Relaxed structures: Fm-3m Cu(111) on Pnma Mg2SiO4(100)

15 cells of Cu(111) on 3 of Mg2SiO4(100), with [01-1] along [01-1]; the film is strained by +1.7% and +0.4% in the plane and −0.6% along its normal. The learned potential PET-MAD placed the film on the substrate, for up to three pairs of terminations. DFT then relaxed up to 6 Å on each side of the interface, with the rest of the substrate held and the rest of the film rigid, and the same atoms of each slab alone.

The interface (Cu90Mg48O96Si24), relaxed in r2SCAN+rVV10:
258
Lattice="4.7394 5.9408 0 -9.4787 5.9408 0 0 0 44.8" pbc="T T F"
Mg -2.562 4.458 6.748
Mg 2.177 4.458 6.748
Mg -2.562 10.399 6.748
O -3.414 2.82 6.964
O 1.326 2.82 6.964
O -8.155 6.093 6.962
O -3.416 6.093 6.962
O 1.324 6.093 6.962
O -3.414 8.761 6.964
Si -7.503 7.426 7.636
Si -2.764 7.426 7.636
Si 1.975 7.426 7.636
O -1.175 1.486 7.794
O -5.915 7.426 7.794
O -1.175 7.426 7.794
O -6.012 4.456 8.14
O -1.272 4.456 8.14
O 3.467 4.456 8.14
Mg -0.036 0.046 8.624
Mg -0.035 2.926 8.624
Mg -4.775 5.987 8.624
Mg -0.036 5.987 8.624
Mg -4.774 8.867 8.624
Mg -0.035 8.867 8.624
O -8.211 7.426 9.155
O -3.471 7.426 9.155
O 1.268 7.426 9.155
O -3.624 4.456 9.54
O 1.115 4.456 9.54
O -3.624 10.397 9.54
Si -6.756 4.456 9.645
Si -2.016 4.456 9.645
Si 2.723 4.456 9.645
O -1.31 3.16 10.329
O -6.048 5.751 10.332
O -1.308 5.751 10.332
O 3.431 5.751 10.332
O -6.049 9.101 10.329
O -1.31 9.101 10.329
Mg -2.35 1.485 10.875
Mg -7.089 7.426 10.875
Mg -2.35 7.426 10.875
Mg -4.69 4.456 11.444
Mg 0.049 4.456 11.444
Mg -4.69 10.397 11.444
O -3.677 2.784 12.051
O 1.063 2.784 12.051
O -8.416 6.128 12.051
O -3.677 6.128 12.051
O 1.063 6.128 12.051
O -3.677 8.724 12.051
O -1.268 1.485 12.779
Si 0.347 1.485 12.754
O -6.008 7.426 12.779
Si -4.392 7.426 12.754
O -1.268 7.426 12.779
Si 0.347 7.426 12.754
O -5.793 4.456 13.156
O -1.053 4.456 13.156
O -5.793 10.396 13.156
Mg -2.37 2.97 13.705
Mg 2.37 2.97 13.705
Mg -7.109 5.941 13.705
Mg -2.37 5.941 13.705
Mg 2.37 5.941 13.705
Mg -2.37 8.911 13.705
O 1.053 1.485 14.254
O -3.686 7.426 14.254
O 1.053 7.426 14.254
O -3.471 4.456 14.631
O 1.268 4.456 14.631
O -3.471 10.396 14.631
Si -5.087 4.456 14.656
Si -0.347 4.456 14.656
Si -5.087 10.396 14.656
O -1.063 3.157 15.359
O -5.802 5.754 15.359
O -1.063 5.754 15.359
O 3.677 5.754 15.359
O -5.802 9.098 15.359
O -1.063 9.098 15.359
Mg -0.041 1.485 15.967
Mg -4.78 7.426 15.967
Mg -0.041 7.426 15.967
Mg -2.41 4.456 16.501
Mg 2.329 4.456 16.501
Mg -2.41 10.396 16.501
O -3.432 2.784 17.109
O 1.307 2.784 17.109
O -8.172 6.128 17.109
O -3.432 6.128 17.109
O 1.307 6.128 17.109
O -3.432 8.724 17.109
O -1.101 1.485 17.837
Si -7.456 7.426 17.812
O -5.841 7.426 17.837
Si -2.717 7.426 17.812
O -1.101 7.426 17.837
Si 2.022 7.426 17.812
O -6.056 4.456 18.214
O -1.316 4.456 18.214
O 3.423 4.456 18.214
Mg 0 0 18.763
Mg -4.739 2.97 18.763
Mg 0 2.97 18.763
Mg -4.739 5.941 18.763
Mg 0 5.941 18.763
Mg -4.739 8.911 18.763
O -8.162 7.426 19.312
O -3.423 7.426 19.312
O 1.316 7.426 19.312
Si -6.762 4.456 19.714
O -3.638 4.456 19.689
Si -2.022 4.456 19.714
O 1.101 4.456 19.689
Si 2.717 4.456 19.714
O -3.638 10.396 19.689
O -1.307 3.157 20.417
O -6.046 5.754 20.417
O -1.307 5.754 20.417
O 3.432 5.754 20.417
O -6.046 9.098 20.417
O -1.307 9.098 20.417
Mg -2.326 1.482 21.019
Mg -7.064 7.426 21.02
Mg -2.324 7.427 21.016
Mg -4.715 4.452 21.572
Mg 0.022 4.454 21.589
Mg -4.719 10.396 21.584
O -3.675 2.777 22.145
O -8.43 6.132 22.142
O -3.68 6.125 22.132
O -3.683 8.726 22.135
O 1.052 2.788 22.156
O 1.062 6.117 22.151
Si 0.348 1.486 22.836
Si -4.389 7.424 22.817
Si 0.355 7.42 22.83
O -6 7.429 22.905
O -1.253 7.413 22.919
O -1.262 1.485 22.953
O -5.837 4.451 23.286
O -5.84 10.403 23.336
O -1.085 4.445 23.367
Mg -7.139 5.906 23.837
Mg -2.404 5.903 23.837
Mg -2.399 8.945 23.836
Mg -2.408 3.004 23.856
Mg 2.338 2.995 23.864
Mg 2.332 5.896 23.862
O 1.082 1.479 24.333
O -3.634 7.422 24.306
O 1.092 7.419 24.331
O -3.53 4.453 24.682
O 1.211 4.463 24.73
O -3.527 10.396 24.69
Si -5.127 4.461 24.795
Si -5.114 10.362 24.836
Si -0.378 4.465 24.874
O -5.79 5.799 25.454
O -5.76 9.015 25.493
O -1.049 9.078 25.483
O -1.011 3.14 25.605
O 3.693 5.724 25.586
O -1.064 5.796 25.561
Mg -0.096 1.451 25.831
Mg -4.798 7.387 25.808
Mg -0.098 7.453 25.822
Cu 3.406 5.17 27.779
Cu -1.657 5.861 27.777
Cu -0.736 3.42 27.856
Cu -5.771 4.227 27.932
Cu 1.798 3.091 27.964
Cu -3.264 3.882 27.998
Cu 0.87 5.492 27.988
Cu -6.71 6.638 27.992
Cu -2.652 8.21 27.99
Cu -5.16 8.682 28.036
Cu -3.538 10.63 27.997
Cu -2.354 1.506 28.053
Cu -4.174 6.26 28.093
Cu 0.317 1.099 28.236
Cu -0.059 7.832 28.249
Cu 2.049 4.562 29.935
Cu -0.538 4.951 29.921
Cu 0.417 2.639 30.04
Cu -2.084 2.971 30.005
Cu -3.007 5.332 29.993
Cu -5.573 5.721 30.023
Cu -1.511 7.294 30.042
Cu -4.021 7.742 30.041
Cu -6.541 8.115 30.012
Cu -2.399 9.683 29.99
Cu -4.958 10.141 29.974
Cu -4.623 3.404 30.069
Cu -8.048 6.094 30.094
Cu 3.582 6.526 30.05
Cu 1.084 6.889 30.109
Cu 0.664 4.048 32.031
Cu -1.863 4.419 32.046
Cu -3.773 9.179 32.037
Cu -6.298 9.568 32.037
Cu -0.922 2.045 32.06
Cu -3.447 2.44 32.059
Cu -4.385 4.824 32.062
Cu -6.914 5.189 32.078
Cu 2.243 5.983 32.073
Cu -0.306 6.385 32.054
Cu -2.844 6.79 32.054
Cu -5.361 7.19 32.053
Cu -7.888 7.596 32.053
Cu -1.245 8.763 32.058
Cu -4.711 11.54 32.063
Cu 0.204 1.132 34.086
Cu -2.324 1.528 34.086
Cu 1.784 3.112 34.086
Cu -0.744 3.508 34.086
Cu -3.272 3.904 34.086
Cu -5.8 4.301 34.086
Cu 3.363 5.093 34.086
Cu 0.836 5.489 34.086
Cu -1.692 5.885 34.086
Cu -4.22 6.281 34.086
Cu -6.747 6.677 34.086
Cu -0.112 7.865 34.086
Cu -2.64 8.261 34.086
Cu -5.168 8.657 34.086
Cu -3.588 10.637 34.086
Cu 0.402 2.583 36.106
Cu -2.125 2.979 36.106
Cu -4.653 3.375 36.106
Cu 1.982 4.563 36.106
Cu -0.546 4.959 36.106
Cu -3.073 5.355 36.106
Cu -5.601 5.751 36.106
Cu -8.129 6.147 36.106
Cu 3.562 6.543 36.106
Cu 1.034 6.939 36.106
Cu -1.493 7.335 36.106
Cu -4.021 7.731 36.106
Cu -6.549 8.128 36.106
Cu -2.441 9.712 36.106
Cu -4.969 10.108 36.106
Cu -0.974 2.061 38.117
Cu -3.501 2.457 38.117
Cu 0.606 4.042 38.117
Cu -1.921 4.438 38.117
Cu -4.449 4.834 38.117
Cu -6.977 5.23 38.117
Cu 2.186 6.022 38.117
Cu -0.342 6.418 38.117
Cu -2.869 6.814 38.117
Cu -5.397 7.21 38.117
Cu -7.925 7.606 38.117
Cu -1.29 8.794 38.117
Cu -3.817 9.19 38.117
Cu -6.345 9.586 38.117
Cu -4.765 11.566 38.117

The strained slab of Fm-3m Cu(111) alone (Cu90), relaxed in r2SCAN+rVV10:
90
Lattice="4.7394 5.9408 0 -9.4787 5.9408 0 0 0 24" pbc="T T F"
Cu 0.224 1.105 6.936
Cu -2.304 1.501 6.936
Cu 1.803 3.086 6.936
Cu -0.724 3.481 6.936
Cu -3.252 3.877 6.936
Cu -5.78 4.273 6.936
Cu 3.383 5.066 6.936
Cu 0.855 5.462 6.936
Cu -1.672 5.857 6.936
Cu -4.2 6.254 6.936
Cu -6.728 6.65 6.936
Cu -0.093 7.838 6.936
Cu -2.62 8.234 6.936
Cu -5.148 8.63 6.936
Cu -3.568 10.61 6.936
Cu 0.422 2.568 8.948
Cu -2.106 2.964 8.948
Cu -4.633 3.359 8.948
Cu 2.002 4.548 8.948
Cu -0.526 4.944 8.948
Cu -3.054 5.34 8.948
Cu -5.582 5.736 8.948
Cu -8.109 6.132 8.948
Cu 3.582 6.528 8.948
Cu 1.054 6.924 8.948
Cu -1.474 7.32 8.948
Cu -4.002 7.716 8.948
Cu -6.529 8.112 8.948
Cu -2.422 9.696 8.948
Cu -4.949 10.093 8.948
Cu -0.936 2.036 10.979
Cu -3.464 2.432 10.979
Cu 0.643 4.016 10.979
Cu -1.884 4.412 10.979
Cu -4.412 4.808 10.979
Cu -6.94 5.204 10.98
Cu 2.223 5.996 10.98
Cu -0.304 6.392 10.98
Cu -2.832 6.788 10.979
Cu -5.36 7.184 10.979
Cu -7.888 7.58 10.979
Cu -1.252 8.768 10.979
Cu -3.78 9.164 10.98
Cu -6.308 9.56 10.979
Cu -4.728 11.541 10.98
Cu 0.191 1.129 13.009
Cu -2.336 1.525 13.009
Cu 1.771 3.109 13.009
Cu -0.756 3.505 13.009
Cu -3.284 3.901 13.009
Cu -5.812 4.297 13.009
Cu 3.351 5.089 13.009
Cu 0.823 5.485 13.009
Cu -1.704 5.881 13.009
Cu -4.232 6.277 13.009
Cu -6.76 6.673 13.009
Cu -0.125 7.862 13.009
Cu -2.652 8.258 13.009
Cu -5.18 8.654 13.009
Cu -3.6 10.634 13.009
Cu 0.39 2.579 15.029
Cu -2.138 2.975 15.029
Cu -4.665 3.372 15.029
Cu 1.97 4.56 15.029
Cu -0.558 4.956 15.029
Cu -3.086 5.352 15.029
Cu -5.613 5.748 15.029
Cu -8.141 6.144 15.029
Cu 3.55 6.54 15.029
Cu 1.022 6.936 15.029
Cu -1.506 7.332 15.029
Cu -4.033 7.728 15.029
Cu -6.561 8.124 15.029
Cu -2.454 9.708 15.029
Cu -4.981 10.104 15.029
Cu -0.986 2.058 17.04
Cu -3.514 2.454 17.04
Cu 0.594 4.038 17.04
Cu -1.934 4.434 17.04
Cu -4.462 4.83 17.04
Cu -6.989 5.226 17.04
Cu 2.174 6.018 17.04
Cu -0.354 6.414 17.04
Cu -2.882 6.811 17.04
Cu -5.409 7.207 17.04
Cu -7.937 7.603 17.04
Cu -1.302 8.791 17.04
Cu -3.83 9.187 17.04
Cu -6.357 9.583 17.04
Cu -4.777 11.563 17.04
